Relaxed structures from a DFT study of (2,4-dimethylpentadienyl)(ethylcyclopentadienyl)ruthenium adsorbed on bare W(110)

They can include metastable forms and reference structures, such as a clean host or a free molecule. Learned potentials proposed many of the starting structures, and made any amorphous part.

A slab (C14H20RuW64), relaxed in r2SCAN+rVV10 with the first 32 atoms held:
99
Lattice="10.9511 0 0 -3.6504 10.3248 0 0 0 31" pbc="T T F"
W 0.913 1.291 5
W 3.65 1.291 5
W 6.388 1.291 5
W 9.126 1.291 5
W 0 3.872 5
W 2.738 3.872 5
W 5.476 3.872 5
W 8.213 3.872 5
W -0.913 6.453 5
W 1.825 6.453 5
W 4.563 6.453 5
W 7.301 6.453 5
W -1.825 9.034 5
W 0.913 9.034 5
W 3.65 9.034 5
W 6.388 9.034 5
W 0 0 7.235
W 2.738 0 7.235
W 5.476 0 7.235
W 8.213 0 7.235
W -0.913 2.581 7.235
W 1.825 2.581 7.235
W 4.563 2.581 7.235
W 7.301 2.581 7.235
W -1.825 5.162 7.235
W 0.913 5.162 7.235
W 3.65 5.162 7.235
W 6.388 5.162 7.235
W -2.738 7.744 7.235
W 0 7.744 7.235
W 2.738 7.744 7.235
W 5.476 7.744 7.235
W 0.908 1.291 9.479
W 3.663 1.278 9.489
W 6.402 1.285 9.479
W 9.115 1.302 9.462
W 0 3.872 9.477
W 2.736 3.867 9.476
W 5.478 3.857 9.457
W 8.211 3.894 9.453
W -0.921 6.461 9.477
W 1.819 6.454 9.458
W 4.546 6.454 9.481
W 7.285 6.466 9.476
W -1.821 9.036 9.461
W 0.926 9.028 9.487
W 3.652 9.039 9.542
W 6.375 9.046 9.489
W 2.725 0.009 11.628
W -0.009 0.061 11.604
W -0.912 2.593 11.624
W 4.496 2.582 11.605
W 7.29 2.59 11.637
W 3.585 5.15 11.609
W 6.375 5.138 11.635
W 0.9 5.162 11.624
W 9.114 5.165 11.614
W -0.023 7.738 11.604
W 8.238 0.058 11.735
W 1.803 2.577 11.655
W 2.745 7.697 11.745
W 8.204 7.758 11.662
W 5.496 7.708 11.752
W 1.809 10.268 11.816
C 6.912 1.2 13.429
C 5.976 6.408 13.545
H 5.792 1.08 13.561
H 6.962 2.341 13.616
C 6.8 7.651 13.562
H 0.965 9.782 13.582
H 6.609 5.468 13.671
H 7.907 7.457 13.733
H 1.01 8.025 13.811
C 1.685 8.902 13.821
Ru 4.013 8.726 13.897
H 3.488 5.042 14.14
H 9.502 1.489 14.423
C 6.119 8.546 14.538
C 7.564 0.542 14.597
C 4.904 6.593 14.561
H 5.545 3.892 14.928
H 6.591 9.457 14.882
C 4.042 5.459 15.002
C 8.73 1.306 15.174
C 2.28 9.002 15.157
C 5.221 7.749 15.33
H 8.383 2.286 15.525
C 3.223 10.009 15.502
C 4.841 4.323 15.645
H 3.276 5.82 15.691
H 1.464 7.128 15.813
H 9.18 0.782 16.018
H 4.169 3.526 15.969
C 1.744 8.097 16.229
H 4.893 7.941 16.344
H 5.406 4.677 16.511
H 3.631 9.939 16.509
H 0.843 8.534 16.671
H 2.468 7.943 17.032

A slab (C14H20RuW64), relaxed in rev-vdW-DF2 with the first 32 atoms held:
99
Lattice="10.9873 0 0 -3.6624 10.3589 0 0 0 31.1023" pbc="T T F"
W 0.916 1.295 5.016
W 3.662 1.295 5.016
W 6.409 1.295 5.016
W 9.156 1.295 5.016
W 0 3.885 5.016
W 2.747 3.885 5.016
W 5.494 3.885 5.016
W 8.24 3.885 5.016
W -0.916 6.474 5.016
W 1.831 6.474 5.016
W 4.578 6.474 5.016
W 7.325 6.474 5.016
W -1.831 9.064 5.016
W 0.916 9.064 5.016
W 3.662 9.064 5.016
W 6.409 9.064 5.016
W 0 0 7.259
W 2.747 0 7.259
W 5.494 0 7.259
W 8.24 0 7.259
W -0.916 2.59 7.259
W 1.831 2.59 7.259
W 4.578 2.59 7.259
W 7.325 2.59 7.259
W -1.831 5.179 7.259
W 0.916 5.179 7.259
W 3.662 5.179 7.259
W 6.409 5.179 7.259
W -2.747 7.77 7.259
W 0 7.77 7.259
W 2.747 7.77 7.259
W 5.494 7.77 7.259
W 0.911 1.296 9.507
W 3.674 1.282 9.515
W 6.422 1.286 9.508
W 9.145 1.307 9.489
W 0 3.885 9.504
W 2.745 3.88 9.505
W 5.497 3.869 9.483
W 8.236 3.906 9.478
W -0.924 6.483 9.504
W 1.825 6.475 9.487
W 4.559 6.476 9.51
W 7.308 6.488 9.502
W -1.827 9.066 9.486
W 0.932 9.059 9.517
W 6.394 9.077 9.521
W 3.666 9.066 9.573
W -0.008 0.064 11.639
W 4.511 2.589 11.637
W 3.595 5.167 11.643
W 9.144 5.183 11.647
W -0.025 7.758 11.632
W 2.737 0.009 11.662
W -0.914 2.605 11.658
W 1.807 2.587 11.689
W 7.315 2.602 11.668
W 0.902 5.181 11.662
W 6.396 5.158 11.664
W 8.232 7.782 11.689
W 8.266 0.058 11.767
W 2.757 7.726 11.782
W 5.514 7.734 11.791
W 1.807 10.307 11.84
C 6.967 1.21 13.474
H 5.846 1.084 13.62
C 6.01 6.424 13.583
C 6.842 7.666 13.597
H 7.019 2.363 13.657
H 6.644 5.473 13.707
H 1.015 9.834 13.658
H 7.957 7.464 13.764
H 1.057 8.067 13.885
Ru 4.056 8.759 13.95
C 1.732 8.951 13.9
H 3.523 5.057 14.174
H 9.579 1.522 14.421
C 7.642 0.557 14.635
C 4.941 6.613 14.608
C 6.173 8.565 14.582
H 6.658 9.478 14.929
H 5.583 3.901 14.993
C 4.072 5.478 15.05
C 8.819 1.327 15.193
C 2.336 9.059 15.234
C 5.269 7.771 15.38
H 8.472 2.309 15.563
C 3.298 10.062 15.56
C 4.864 4.337 15.704
H 3.293 5.842 15.736
H 1.516 7.184 15.919
H 9.297 0.797 16.029
H 4.183 3.534 16.023
C 1.801 8.166 16.322
H 4.957 7.959 16.408
H 5.422 4.693 16.584
H 3.721 10.002 16.571
H 0.892 8.612 16.763
H 2.529 8.021 17.134

A slab (C14H20RuW64), relaxed in vdW-DF2 with the first 32 atoms held:
99
Lattice="11.2424 0 0 -3.7475 10.5994 0 0 0 31.8246" pbc="T T F"
W 0.937 1.325 5.133
W 3.747 1.325 5.133
W 6.558 1.325 5.133
W 9.369 1.325 5.133
W 0 3.975 5.133
W 2.811 3.975 5.133
W 5.622 3.975 5.133
W 8.431 3.975 5.133
W -0.937 6.625 5.133
W 1.873 6.625 5.133
W 4.684 6.625 5.133
W 7.495 6.625 5.133
W -1.874 9.274 5.133
W 0.937 9.274 5.133
W 3.747 9.274 5.133
W 6.558 9.274 5.133
W 0 0 7.427
W 2.811 0 7.427
W 5.622 0 7.427
W 8.431 0 7.427
W -0.937 2.65 7.427
W 1.873 2.65 7.427
W 4.684 2.65 7.427
W 7.495 2.65 7.427
W -1.874 5.299 7.427
W 0.937 5.299 7.427
W 3.747 5.299 7.427
W 6.558 5.299 7.427
W -2.811 7.95 7.427
W 0 7.95 7.427
W 2.811 7.95 7.427
W 5.622 7.95 7.427
W 0.942 1.327 9.722
W 3.756 1.314 9.719
W 6.567 1.317 9.736
W 9.361 1.361 9.703
W 0.004 3.974 9.723
W 2.818 3.972 9.727
W 5.643 3.95 9.735
W 8.416 3.992 9.732
W -0.943 6.633 9.726
W 1.864 6.603 9.697
W 7.476 6.641 9.737
W -1.869 9.276 9.721
W 0.946 9.259 9.736
W 3.754 9.267 9.747
W 6.549 9.285 9.73
W 4.688 6.618 9.751
W 0.017 0.049 11.906
W 1.895 2.638 11.948
W 4.698 2.614 11.909
W -0.909 2.673 11.921
W -1.84 5.301 11.905
W 0.944 5.286 11.935
W 3.723 5.272 11.926
W -0.028 7.922 11.936
W -0.923 10.585 11.933
W 8.465 0.037 11.97
W 2.773 7.892 12.003
W 5.617 7.999 12.043
W 8.41 7.951 11.962
W 1.857 10.578 11.998
W 7.529 2.653 12.127
W 6.558 5.298 12.065
Ru 3.645 9.379 13.844
C 6.903 7.245 14.052
H 7.93 7.65 14.171
C 6.683 5.804 14.366
C 7.692 2.528 14.533
H 5.572 0.908 14.56
H 10.44 2.245 14.675
H 8.077 3.531 14.69
H 7.547 5.217 14.656
C 5.806 7.983 14.67
H 6.63 2.501 14.761
H 5.946 9.008 14.98
C 1.969 10.547 15.037
H 4.888 3.68 15.12
C 5.48 5.74 15.201
H 1.055 9.986 15.193
C 8.477 1.603 15.344
C 4.983 7.018 15.37
C 9.908 2.033 15.613
C 4.899 4.505 15.841
H 4.089 7.25 15.93
C 3.041 10.312 15.925
C 8.047 0.435 15.963
H 3.853 4.695 16.102
H 10.481 1.276 16.152
H 9.925 2.963 16.192
H 5.033 10.57 16.617
H 2.107 8.529 16.769
H 6.72 3.875 16.9
C 5.666 4.063 17.116
C 2.81 9.313 17.058
H 3.738 8.851 17.398
H 5.235 3.143 17.52
H 5.609 4.837 17.885
H 2.379 9.844 17.914
